Relaxed structures from a DFT study of the fcc Ir(111) / one sheet of graphene / fcc Ir(111) junction

They can include metastable forms and reference structures, such as a clean host or a free molecule. Learned potentials proposed many of the starting structures, and made any amorphous part.

The stack (C32Ir130), relaxed in r2SCAN+rVV10 under constraints:
162
Lattice="9.7968 0 0 -4.8984 8.4843 0 0 0 38" pbc="T T F"
Ir 5.652 0.218 6.5
Ir 3.014 0.87 6.5
Ir 0.377 1.523 6.5
Ir 7.536 2.175 6.5
Ir 4.898 2.828 6.5
Ir 2.261 3.481 6.5
Ir -0.377 4.133 6.5
Ir 6.782 4.786 6.5
Ir 4.145 5.439 6.5
Ir 1.507 6.091 6.5
Ir -1.13 6.744 6.5
Ir -3.768 7.397 6.5
Ir 3.391 8.049 6.5
Ir 1.507 0.435 8.711
Ir 8.666 1.088 8.711
Ir 6.029 1.74 8.711
Ir 3.391 2.393 8.711
Ir 0.754 3.046 8.711
Ir -1.884 3.698 8.711
Ir 5.275 4.351 8.711
Ir 2.638 5.004 8.711
Ir 0 5.656 8.711
Ir -2.638 6.309 8.711
Ir 4.522 6.961 8.711
Ir 1.884 7.614 8.711
Ir -0.754 8.267 8.711
Ir 0 0 10.912
Ir 7.159 0.653 10.912
Ir 4.521 1.306 10.912
Ir 1.884 1.958 10.912
Ir -0.754 2.611 10.911
Ir 6.405 3.264 10.912
Ir 3.767 3.916 10.912
Ir 1.13 4.569 10.912
Ir -1.508 5.221 10.912
Ir 5.651 5.874 10.913
Ir 3.014 6.527 10.913
Ir 0.376 7.179 10.912
Ir -2.261 7.831 10.912
Ir 5.652 0.218 13.117
Ir 3.013 0.872 13.117
Ir 0.376 1.524 13.118
Ir 7.537 2.176 13.118
Ir 4.898 2.829 13.118
Ir 2.259 3.481 13.118
Ir -0.377 4.133 13.118
Ir 6.783 4.786 13.119
Ir 4.144 5.439 13.119
Ir 1.506 6.09 13.118
Ir -1.132 6.744 13.118
Ir -3.769 7.398 13.119
Ir 3.391 8.049 13.118
Ir 1.509 0.439 15.286
Ir 8.668 1.083 15.286
Ir 6.033 1.737 15.282
Ir 3.397 2.397 15.284
Ir 0.755 3.047 15.289
Ir -1.883 3.696 15.287
Ir 5.28 4.351 15.287
Ir 2.638 5.004 15.287
Ir -0.006 5.658 15.286
Ir -2.64 6.313 15.287
Ir 4.521 6.96 15.289
Ir 1.88 7.611 15.284
Ir -0.755 8.27 15.282
C 0.744 0.37 18.624
C -0.481 1.077 18.611
C 1.968 1.077 18.637
C -0.482 2.49 18.583
C 1.968 2.49 18.609
C -1.707 3.196 18.6
C 0.743 3.197 18.564
C 3.191 3.197 18.637
C -1.706 4.61 18.608
C 0.742 4.612 18.588
C 3.19 4.612 18.625
C 5.64 4.61 18.644
C -2.93 5.317 18.64
C -0.481 5.318 18.609
C 1.966 5.319 18.618
C -2.93 6.732 18.649
C 4.416 6.733 18.639
C 3.193 0.369 18.694
C 5.641 0.37 18.728
C 8.09 0.371 18.658
C 4.416 1.076 18.712
C 6.866 1.077 18.688
C 4.416 2.49 18.689
C 6.866 2.489 18.661
C 5.64 3.196 18.673
C 4.415 5.318 18.651
C -0.481 6.732 18.672
C 1.966 6.734 18.664
C -4.155 7.44 18.651
C -1.705 7.439 18.681
C 0.743 7.439 18.694
C 3.192 7.441 18.665
Ir 5.633 0.228 22.003
Ir 2.991 0.876 22.005
Ir 0.352 1.533 22.009
Ir 7.514 2.191 22.007
Ir 4.877 2.838 22.004
Ir 2.24 3.485 22.009
Ir -0.394 4.145 22.01
Ir 6.765 4.8 22.005
Ir 4.126 5.446 22.003
Ir 1.493 6.098 22.007
Ir -1.146 6.754 22.005
Ir -3.791 7.407 22.003
Ir 3.37 8.06 22.004
Ir 1.488 0.444 24.173
Ir 8.646 1.097 24.174
Ir 6.009 1.75 24.174
Ir 3.373 2.401 24.174
Ir 0.735 3.055 24.175
Ir -1.903 3.708 24.174
Ir 5.257 4.36 24.172
Ir 2.62 5.013 24.173
Ir -0.018 5.667 24.174
Ir -2.656 6.319 24.172
Ir 4.502 6.971 24.172
Ir 1.865 7.624 24.173
Ir -0.772 8.277 24.174
Ir 9.778 0.01 26.379
Ir 7.14 0.663 26.38
Ir 4.502 1.315 26.38
Ir 1.865 1.968 26.379
Ir -0.773 2.62 26.379
Ir 6.386 3.273 26.379
Ir 3.749 3.926 26.379
Ir 1.111 4.579 26.379
Ir -1.526 5.231 26.379
Ir 5.633 5.883 26.378
Ir 2.995 6.537 26.379
Ir 0.358 7.189 26.38
Ir -2.28 7.841 26.379
Ir 5.632 0.228 28.58
Ir 2.995 0.88 28.58
Ir 0.357 1.533 28.58
Ir 7.516 2.186 28.58
Ir 4.879 2.838 28.58
Ir 2.241 3.491 28.58
Ir -0.397 4.144 28.58
Ir 6.763 4.796 28.58
Ir 4.125 5.449 28.58
Ir 1.487 6.102 28.58
Ir -1.15 6.754 28.58
Ir -3.788 7.407 28.58
Ir 3.371 8.059 28.58
Ir 1.487 0.445 30.791
Ir 8.647 1.098 30.791
Ir 6.009 1.751 30.791
Ir 3.371 2.403 30.791
Ir 0.734 3.056 30.791
Ir -1.904 3.709 30.791
Ir 5.255 4.361 30.791
Ir 2.618 5.014 30.791
Ir -0.02 5.666 30.791
Ir -2.657 6.319 30.791
Ir 4.502 6.972 30.791
Ir 1.864 7.624 30.791
Ir -0.773 8.277 30.791

The stack (C32Ir130), relaxed in r2SCAN+rVV10 under constraints:
162
Lattice="9.7968 0 0 -4.8984 8.4843 0 0 0 38" pbc="T T F"
Ir 5.652 0.218 6.5
Ir 3.014 0.87 6.5
Ir 0.377 1.523 6.5
Ir 7.536 2.175 6.5
Ir 4.898 2.828 6.5
Ir 2.261 3.481 6.5
Ir -0.377 4.133 6.5
Ir 6.782 4.786 6.5
Ir 4.145 5.439 6.5
Ir 1.507 6.091 6.5
Ir -1.13 6.744 6.5
Ir -3.768 7.397 6.5
Ir 3.391 8.049 6.5
Ir 1.507 0.435 8.711
Ir 8.666 1.088 8.711
Ir 6.029 1.74 8.711
Ir 3.391 2.393 8.711
Ir 0.754 3.046 8.711
Ir -1.884 3.698 8.711
Ir 5.275 4.351 8.711
Ir 2.638 5.004 8.711
Ir 0 5.656 8.711
Ir -2.638 6.309 8.711
Ir 4.522 6.961 8.711
Ir 1.884 7.614 8.711
Ir -0.754 8.267 8.711
Ir 9.795 0 10.912
Ir 7.157 0.653 10.911
Ir 4.519 1.305 10.912
Ir 1.881 1.958 10.913
Ir -0.756 2.611 10.912
Ir 6.403 3.263 10.911
Ir 3.766 3.915 10.912
Ir 1.128 4.569 10.913
Ir -1.509 5.221 10.912
Ir 5.65 5.873 10.912
Ir 3.012 6.526 10.912
Ir 0.375 7.179 10.912
Ir -2.263 7.832 10.912
Ir 5.649 0.218 13.118
Ir 3.012 0.87 13.118
Ir 0.373 1.523 13.119
Ir 7.532 2.175 13.118
Ir 4.895 2.827 13.118
Ir 2.257 3.481 13.119
Ir -0.38 4.132 13.119
Ir 6.778 4.785 13.117
Ir 4.14 5.439 13.118
Ir 1.503 6.092 13.119
Ir -1.133 6.744 13.118
Ir -3.771 7.397 13.117
Ir 3.387 8.05 13.118
Ir 1.51 0.434 15.284
Ir 8.666 1.09 15.286
Ir 6.023 1.74 15.288
Ir 3.388 2.393 15.287
Ir 0.752 3.045 15.288
Ir -1.892 3.697 15.285
Ir 5.267 4.354 15.283
Ir 2.633 5.006 15.287
Ir -0.005 5.652 15.286
Ir -2.642 6.306 15.281
Ir 4.521 6.966 15.283
Ir 1.883 7.615 15.287
Ir -0.754 8.261 15.286
C -0.263 0.845 18.629
C 4.637 0.844 18.615
C 7.087 0.845 18.574
C 0.961 1.551 18.65
C 3.412 1.551 18.642
C 5.862 1.552 18.577
C 8.31 1.552 18.586
C -1.488 2.967 18.612
C 0.961 2.966 18.631
C 3.413 2.965 18.639
C 5.862 2.966 18.619
C -0.264 3.674 18.64
C 7.085 3.673 18.637
C 2.189 5.087 18.643
C 0.963 5.795 18.647
C 0.963 7.209 18.62
C 3.413 7.209 18.639
C -0.262 7.916 18.633
C 2.188 7.915 18.591
C 2.186 0.844 18.67
C 2.188 3.673 18.656
C 4.638 3.672 18.653
C -2.712 5.087 18.699
C -0.263 5.088 18.658
C 4.638 5.087 18.685
C -1.487 5.795 18.691
C 3.414 5.794 18.666
C 5.861 5.794 18.711
C -3.936 7.209 18.716
C -1.487 7.209 18.696
C -2.712 7.915 18.701
C 4.636 7.915 18.661
Ir 5.505 0.4 22.01
Ir 2.869 1.051 22.006
Ir 0.232 1.696 22.008
Ir 7.395 2.352 22.011
Ir 4.757 3.009 22.008
Ir 2.116 3.658 22.004
Ir -0.519 4.309 22.007
Ir 6.642 4.963 22.006
Ir 3.997 5.616 22.006
Ir 1.357 6.271 22.007
Ir -1.276 6.925 22.005
Ir -3.916 7.571 22.006
Ir 3.241 8.225 22.011
Ir 1.363 0.612 24.175
Ir 8.523 1.265 24.176
Ir 5.884 1.919 24.176
Ir 3.247 2.571 24.174
Ir 0.61 3.223 24.174
Ir -2.028 3.877 24.175
Ir 5.131 4.53 24.174
Ir 2.493 5.181 24.174
Ir -0.146 5.834 24.175
Ir -2.782 6.487 24.175
Ir 4.378 7.138 24.175
Ir 1.739 7.791 24.176
Ir -0.899 8.444 24.175
Ir 9.652 0.178 26.381
Ir 7.014 0.831 26.381
Ir 4.376 1.483 26.381
Ir 1.739 2.136 26.38
Ir -0.899 2.789 26.381
Ir 6.26 3.441 26.381
Ir 3.623 4.093 26.38
Ir 0.986 4.747 26.38
Ir -1.652 5.399 26.382
Ir 5.507 6.051 26.382
Ir 2.87 6.704 26.381
Ir 0.232 7.357 26.381
Ir -2.406 8.01 26.382
Ir 5.506 0.396 28.582
Ir 2.868 1.049 28.582
Ir 0.231 1.701 28.582
Ir 7.39 2.354 28.582
Ir 4.752 3.006 28.582
Ir 2.115 3.659 28.582
Ir -0.523 4.312 28.582
Ir 6.636 4.964 28.582
Ir 3.999 5.617 28.582
Ir 1.361 6.27 28.582
Ir -1.276 6.922 28.582
Ir -3.914 7.575 28.582
Ir 3.245 8.228 28.582
Ir 1.361 0.613 30.793
Ir 8.52 1.266 30.793
Ir 5.883 1.919 30.793
Ir 3.245 2.571 30.793
Ir 0.608 3.224 30.793
Ir -2.03 3.877 30.793
Ir 5.129 4.529 30.793
Ir 2.492 5.182 30.793
Ir -0.146 5.835 30.793
Ir -2.784 6.487 30.793
Ir 4.376 7.14 30.793
Ir 1.738 7.792 30.793
Ir -0.9 8.445 30.793

The stack (C32Ir130), relaxed in r2SCAN+rVV10 under constraints:
162
Lattice="9.7968 0 0 -4.8984 8.4843 0 0 0 38" pbc="T T F"
Ir 5.652 0.218 6.5
Ir 3.014 0.87 6.5
Ir 0.377 1.523 6.5
Ir 7.536 2.175 6.5
Ir 4.898 2.828 6.5
Ir 2.261 3.481 6.5
Ir -0.377 4.133 6.5
Ir 6.782 4.786 6.5
Ir 4.145 5.439 6.5
Ir 1.507 6.091 6.5
Ir -1.13 6.744 6.5
Ir -3.768 7.397 6.5
Ir 3.391 8.049 6.5
Ir 1.507 0.435 8.711
Ir 8.666 1.088 8.711
Ir 6.029 1.74 8.711
Ir 3.391 2.393 8.711
Ir 0.754 3.046 8.711
Ir -1.884 3.698 8.711
Ir 5.275 4.351 8.711
Ir 2.638 5.004 8.711
Ir 0 5.656 8.711
Ir -2.638 6.309 8.711
Ir 4.522 6.961 8.711
Ir 1.884 7.614 8.711
Ir -0.754 8.267 8.711
Ir -0.001 0 10.912
Ir 7.158 0.653 10.913
Ir 4.521 1.306 10.912
Ir 1.883 1.958 10.912
Ir -0.754 2.611 10.912
Ir 6.405 3.264 10.912
Ir 3.767 3.916 10.912
Ir 1.129 4.569 10.912
Ir -1.508 5.222 10.911
Ir 5.651 5.874 10.911
Ir 3.013 6.527 10.913
Ir 0.376 7.18 10.913
Ir -2.262 7.832 10.912
Ir 5.651 0.218 13.119
Ir 3.013 0.87 13.118
Ir 0.375 1.523 13.117
Ir 7.534 2.177 13.119
Ir 4.898 2.829 13.118
Ir 2.26 3.481 13.117
Ir -0.379 4.135 13.117
Ir 6.781 4.787 13.118
Ir 4.145 5.439 13.118
Ir 1.507 6.092 13.118
Ir -1.133 6.744 13.118
Ir -3.769 7.396 13.118
Ir 3.39 8.05 13.119
Ir 1.501 0.437 15.284
Ir 8.664 1.093 15.286
Ir 6.027 1.738 15.287
Ir 3.389 2.389 15.282
Ir 0.755 3.05 15.281
Ir -1.882 3.702 15.286
Ir 5.277 4.346 15.286
Ir 2.642 5.001 15.283
Ir 0.005 5.66 15.285
Ir -2.64 6.31 15.288
Ir 4.52 6.962 15.287
Ir 1.886 7.615 15.289
Ir -0.757 8.266 15.287
C 5.743 1.368 18.643
C 8.194 1.367 18.649
C 6.969 2.075 18.638
C 6.969 3.489 18.604
C -1.604 4.195 18.603
C 5.743 4.195 18.598
C -1.605 5.609 18.587
C 5.743 5.608 18.584
C -2.829 6.316 18.567
C -0.382 6.316 18.616
C 4.519 6.315 18.614
C -2.829 7.73 18.617
C -0.382 7.731 18.626
C 2.069 7.73 18.639
C 4.519 7.729 18.63
C -4.053 8.436 18.646
C -1.606 8.437 18.642
C 0.845 1.367 18.699
C 3.293 1.368 18.693
C -0.379 2.074 18.681
C 2.069 2.074 18.715
C 4.518 2.075 18.673
C -0.379 3.488 18.668
C 2.069 3.488 18.726
C 4.518 3.489 18.661
C 0.843 4.195 18.69
C 3.294 4.195 18.685
C 0.843 5.608 18.659
C 3.293 5.608 18.656
C 2.068 6.315 18.663
C 0.844 8.438 18.651
C 3.295 8.436 18.654
Ir 5.645 0.288 22.004
Ir 3.012 0.942 22.006
Ir 0.37 1.594 22.005
Ir 7.523 2.248 22.006
Ir 4.888 2.905 22.006
Ir 2.252 3.554 22.004
Ir -0.388 4.201 22.008
Ir 6.773 4.86 22.011
Ir 4.138 5.517 22.008
Ir 1.5 6.162 22.005
Ir -1.135 6.811 22.009
Ir -3.77 7.471 22.009
Ir 3.385 8.124 22.004
Ir 1.502 0.509 24.174
Ir 8.66 1.16 24.173
Ir 6.021 1.812 24.173
Ir 3.384 2.466 24.174
Ir 0.748 3.117 24.174
Ir -1.89 3.77 24.175
Ir 5.268 4.423 24.175
Ir 2.631 5.075 24.174
Ir -0.005 5.727 24.174
Ir -2.644 6.381 24.175
Ir 4.515 7.035 24.174
Ir 1.878 7.686 24.173
Ir -0.76 8.339 24.174
Ir -0.007 0.072 26.38
Ir 7.153 0.725 26.379
Ir 4.515 1.378 26.38
Ir 1.878 2.03 26.381
Ir -0.76 2.683 26.38
Ir 6.399 3.336 26.38
Ir 3.761 3.988 26.381
Ir 1.124 4.641 26.38
Ir -1.514 5.294 26.38
Ir 5.645 5.946 26.38
Ir 3.007 6.599 26.38
Ir 0.37 7.252 26.379
Ir -2.267 7.904 26.38
Ir 5.645 0.29 28.581
Ir 3.007 0.943 28.581
Ir 0.369 1.596 28.581
Ir 7.529 2.248 28.581
Ir 4.891 2.901 28.581
Ir 2.253 3.554 28.581
Ir -0.384 4.206 28.581
Ir 6.775 4.859 28.581
Ir 4.137 5.512 28.581
Ir 1.5 6.164 28.581
Ir -1.138 6.817 28.581
Ir -3.775 7.47 28.581
Ir 3.384 8.122 28.581
Ir 1.5 0.508 30.792
Ir 8.659 1.161 30.792
Ir 6.021 1.813 30.792
Ir 3.384 2.466 30.792
Ir 0.746 3.119 30.792
Ir -1.891 3.771 30.792
Ir 5.268 4.424 30.792
Ir 2.63 5.077 30.792
Ir -0.007 5.729 30.792
Ir -2.645 6.382 30.792
Ir 4.514 7.034 30.792
Ir 1.877 7.687 30.792
Ir -0.761 8.34 30.792

The stack (C32Ir130), relaxed in r2SCAN+rVV10 under constraints:
162
Lattice="9.7968 0 0 -4.8984 8.4843 0 0 0 38" pbc="T T F"
Ir 5.652 0.218 6.5
Ir 3.014 0.87 6.5
Ir 0.377 1.523 6.5
Ir 7.536 2.175 6.5
Ir 4.898 2.828 6.5
Ir 2.261 3.481 6.5
Ir -0.377 4.133 6.5
Ir 6.782 4.786 6.5
Ir 4.145 5.439 6.5
Ir 1.507 6.091 6.5
Ir -1.13 6.744 6.5
Ir -3.768 7.397 6.5
Ir 3.391 8.049 6.5
Ir 1.507 0.435 8.711
Ir 8.666 1.088 8.711
Ir 6.029 1.74 8.711
Ir 3.391 2.393 8.711
Ir 0.754 3.046 8.711
Ir -1.884 3.698 8.711
Ir 5.275 4.351 8.711
Ir 2.638 5.004 8.711
Ir 0 5.656 8.711
Ir -2.638 6.309 8.711
Ir 4.522 6.961 8.711
Ir 1.884 7.614 8.711
Ir -0.754 8.267 8.711
Ir -0.002 0.007 10.902
Ir 7.15 0.66 10.907
Ir 4.521 1.306 10.913
Ir 1.887 1.958 10.905
Ir -0.756 2.618 10.9
Ir 6.403 3.26 10.904
Ir 3.766 3.906 10.906
Ir 1.125 4.564 10.899
Ir -1.501 5.22 10.899
Ir 5.657 5.872 10.903
Ir 3.008 6.523 10.903
Ir 0.374 7.184 10.905
Ir -2.252 7.837 10.906
Ir 0.378 1.514 13.112
Ir 7.527 2.16 13.122
Ir 2.279 3.482 13.121
Ir -0.376 4.133 13.083
Ir 6.775 4.79 13.11
Ir 4.155 5.426 13.092
Ir 1.514 6.097 13.111
Ir -1.138 6.761 13.12
Ir -3.762 7.413 13.092
Ir 3.375 8.048 13.093
Ir 5.657 0.223 13.153
Ir 3.016 0.865 13.153
Ir 4.893 2.831 13.153
Ir 0.721 3.071 15.229
Ir -1.847 3.717 15.23
Ir -0.003 5.617 15.229
Ir 4.523 6.962 15.167
Ir 8.609 1.095 15.317
Ir 2.663 4.952 15.317
Ir -2.602 6.356 15.315
Ir 1.518 0.474 15.418
Ir 6.01 1.8 15.373
Ir 3.351 2.349 15.372
Ir 5.304 4.325 15.418
Ir 1.847 7.605 15.419
Ir -0.693 8.255 15.372
C 4.522 6.962 17.288
C 3.278 6.232 17.428
C 5.776 6.25 17.43
C 4.511 8.405 17.427
C 0.86 0.625 17.528
C 8.195 0.657 17.477
C 4.536 4.112 17.507
C 3.248 4.812 17.477
C 5.763 4.818 17.53
C -2.776 6.934 17.476
C 2.044 6.96 17.529
C -2.813 8.4 17.505
C 2.047 8.376 17.506
C 3.299 2.047 17.61
C 5.774 1.995 17.611
C -0.406 8.362 17.61
C 3.269 0.618 18.013
C 5.744 0.566 18.013
C 4.552 2.735 18.013
C 0.849 1.956 18.147
C 8.184 1.987 18.095
C 2.099 2.721 18.118
C 6.959 2.697 18.118
C 2.101 4.137 18.095
C 6.922 4.163 18.147
C -1.618 6.278 18.093
C 0.897 6.284 18.146
C -0.39 6.985 18.116
C -0.366 2.692 18.197
C -1.63 4.846 18.193
C 0.867 4.864 18.195
C -0.376 4.134 18.336
Ir 7.526 2.138 20.205
Ir 2.299 3.492 20.205
Ir -1.158 6.772 20.205
Ir 5.693 0.263 20.251
Ir 3.034 0.813 20.25
Ir 0.435 1.518 20.306
Ir 4.839 2.842 20.251
Ir 6.748 4.741 20.308
Ir 1.483 6.145 20.306
Ir 4.148 5.48 20.394
Ir -3.805 7.379 20.394
Ir 3.424 8.026 20.394
Ir -0.378 4.135 20.457
Ir 1.517 0.453 22.501
Ir 8.666 1.098 22.512
Ir 6.028 1.748 22.471
Ir 3.387 2.39 22.47
Ir 0.77 3.049 22.531
Ir -1.89 3.684 22.531
Ir 5.284 4.336 22.503
Ir 2.632 4.999 22.512
Ir -0.009 5.671 22.531
Ir -2.629 6.307 22.513
Ir 4.522 6.964 22.54
Ir 1.866 7.615 22.502
Ir -0.747 8.266 22.47
Ir 7.157 0.654 24.718
Ir 4.523 1.306 24.71
Ir 1.894 1.953 24.716
Ir -0.751 2.605 24.721
Ir 6.398 3.26 24.717
Ir 3.771 3.913 24.718
Ir 1.137 4.574 24.72
Ir -1.512 5.225 24.72
Ir 5.647 5.877 24.724
Ir 3.02 6.533 24.724
Ir 0.379 7.191 24.717
Ir -2.257 7.836 24.719
Ir -4.895 8.479 24.723
Ir 5.653 0.22 26.912
Ir 3.015 0.872 26.912
Ir 0.378 1.525 26.912
Ir 7.537 2.177 26.912
Ir 4.899 2.83 26.912
Ir 2.261 3.483 26.912
Ir -0.376 4.135 26.912
Ir 6.783 4.788 26.912
Ir 4.146 5.441 26.912
Ir 1.508 6.093 26.912
Ir -1.13 6.746 26.912
Ir -3.767 7.399 26.912
Ir 3.392 8.051 26.912
Ir 1.508 0.437 29.123
Ir 8.667 1.09 29.123
Ir 6.029 1.742 29.123
Ir 3.392 2.395 29.123
Ir 0.754 3.048 29.123
Ir -1.883 3.7 29.123
Ir 5.276 4.353 29.123
Ir 2.638 5.006 29.123
Ir 0.001 5.658 29.123
Ir -2.637 6.311 29.123
Ir 4.522 6.963 29.123
Ir 1.885 7.616 29.123
Ir -0.753 8.269 29.123

The stack (C32Ir129), relaxed in r2SCAN+rVV10 under constraints:
161
Lattice="9.7968 0 0 -4.8984 8.4843 0 0 0 38" pbc="T T F"
Ir 5.652 0.218 6.5
Ir 3.014 0.87 6.5
Ir 0.377 1.523 6.5
Ir 7.536 2.175 6.5
Ir 4.898 2.828 6.5
Ir 2.261 3.481 6.5
Ir -0.377 4.133 6.5
Ir 6.782 4.786 6.5
Ir 4.145 5.439 6.5
Ir 1.507 6.091 6.5
Ir -1.13 6.744 6.5
Ir -3.768 7.397 6.5
Ir 3.391 8.049 6.5
Ir 1.507 0.435 8.711
Ir 8.666 1.088 8.711
Ir 6.029 1.74 8.711
Ir 3.391 2.393 8.711
Ir 0.754 3.046 8.711
Ir -1.884 3.698 8.711
Ir 5.275 4.351 8.711
Ir 2.638 5.004 8.711
Ir 0 5.656 8.711
Ir -2.638 6.309 8.711
Ir 4.522 6.961 8.711
Ir 1.884 7.614 8.711
Ir -0.754 8.267 8.711
Ir 7.151 0.651 10.905
Ir 4.519 1.311 10.908
Ir 1.894 1.961 10.909
Ir -0.755 2.618 10.9
Ir 6.396 3.27 10.905
Ir 3.766 3.915 10.916
Ir 1.131 4.567 10.908
Ir -1.508 5.232 10.892
Ir 5.651 5.867 10.908
Ir 3.012 6.517 10.907
Ir 0.373 7.177 10.901
Ir -2.256 7.832 10.901
Ir -4.894 8.482 10.903
Ir 5.66 0.227 13.118
Ir 3.006 0.886 13.125
Ir 0.38 1.533 13.094
Ir 7.517 2.17 13.093
Ir -0.369 4.126 13.089
Ir 6.765 4.775 13.104
Ir 1.532 6.095 13.12
Ir -1.129 6.748 13.082
Ir -3.783 7.401 13.112
Ir 3.398 8.038 13.095
Ir 4.903 2.831 13.165
Ir 2.259 3.472 13.161
Ir 4.138 5.437 13.159
Ir 8.654 1.103 15.181
Ir -1.896 3.727 15.23
Ir -0.025 5.671 15.218
Ir -2.597 6.313 15.225
Ir -0.757 8.226 15.23
Ir 1.537 0.471 15.317
Ir 1.906 7.563 15.322
Ir 3.45 2.37 15.374
Ir 0.735 3.07 15.428
Ir 5.277 4.393 15.399
Ir 2.589 4.947 15.37
Ir 4.547 6.924 15.414
Ir 6.012 1.767 15.473
C 8.605 1.039 17.295
C 0.069 0.324 17.411
C 7.357 0.303 17.438
C 1.316 1.012 17.465
C 6.111 1.021 17.542
C 1.265 2.487 17.48
C 3.73 6.678 17.504
C 2.433 7.37 17.479
C 4.965 7.377 17.527
C 3.683 2.44 17.604
C 6.144 2.435 17.636
C -1.205 2.453 17.614
C 0.025 3.187 17.577
C 2.489 4.616 17.602
C 4.974 4.554 17.623
C 4.919 3.129 18.048
C 7.391 3.076 18.038
C 2.456 3.186 17.985
C 3.744 5.304 18.005
C 2.468 0.357 18.111
C 3.692 1.06 18.121
C 1.278 5.285 18.096
C 6.156 5.257 18.128
C 1.278 6.695 18.103
C 4.971 0.348 18.177
C -2.426 4.541 18.248
C 0.035 4.519 18.203
C -3.679 6.726 18.173
C 0.032 7.402 18.248
C -1.186 5.266 18.331
C -1.194 6.694 18.29
C -2.423 7.407 18.264
Ir 2.924 0.926 20.211
Ir 7.516 2.254 20.224
Ir 2.212 3.445 20.22
Ir 4.018 5.486 20.229
Ir 1.485 6.138 20.218
Ir 5.57 0.29 20.292
Ir 4.841 2.891 20.254
Ir -0.369 4.182 20.316
Ir 6.667 4.81 20.29
Ir -3.871 7.386 20.287
Ir 3.317 8.131 20.339
Ir 0.293 1.539 20.353
Ir 5.964 1.78 22.428
Ir 3.319 2.424 22.438
Ir 2.564 5.035 22.434
Ir -0.084 5.718 22.445
Ir -2.682 6.353 22.447
Ir 1.786 7.639 22.45
Ir -0.83 8.277 22.437
Ir 1.462 0.452 22.459
Ir 8.589 1.133 22.469
Ir 0.688 3.094 22.466
Ir -1.947 3.765 22.462
Ir 5.195 4.386 22.451
Ir 4.456 6.994 22.455
Ir 9.725 0.034 24.675
Ir 7.092 0.696 24.663
Ir 4.454 1.347 24.653
Ir 1.821 1.991 24.674
Ir -0.821 2.642 24.667
Ir 6.335 3.305 24.666
Ir 3.695 3.952 24.668
Ir 1.066 4.604 24.659
Ir -1.574 5.261 24.661
Ir 5.575 5.91 24.659
Ir 2.939 6.561 24.669
Ir 0.308 7.222 24.66
Ir -2.331 7.868 24.66
Ir 5.582 0.256 26.856
Ir 2.944 0.908 26.856
Ir 0.307 1.561 26.856
Ir 7.466 2.214 26.856
Ir 4.829 2.866 26.856
Ir 2.191 3.519 26.856
Ir -0.447 4.172 26.856
Ir 6.713 4.824 26.856
Ir 4.075 5.477 26.856
Ir 1.437 6.13 26.856
Ir -1.2 6.782 26.856
Ir -3.838 7.435 26.856
Ir 3.321 8.088 26.856
Ir 1.437 0.473 29.067
Ir 8.597 1.126 29.067
Ir 5.959 1.779 29.067
Ir 3.321 2.431 29.067
Ir 0.684 3.084 29.067
Ir -1.954 3.737 29.067
Ir 5.205 4.389 29.067
Ir 2.568 5.042 29.067
Ir -0.07 5.694 29.067
Ir -2.708 6.347 29.067
Ir 4.452 7 29.067
Ir 1.814 7.652 29.067
Ir -0.824 8.305 29.067
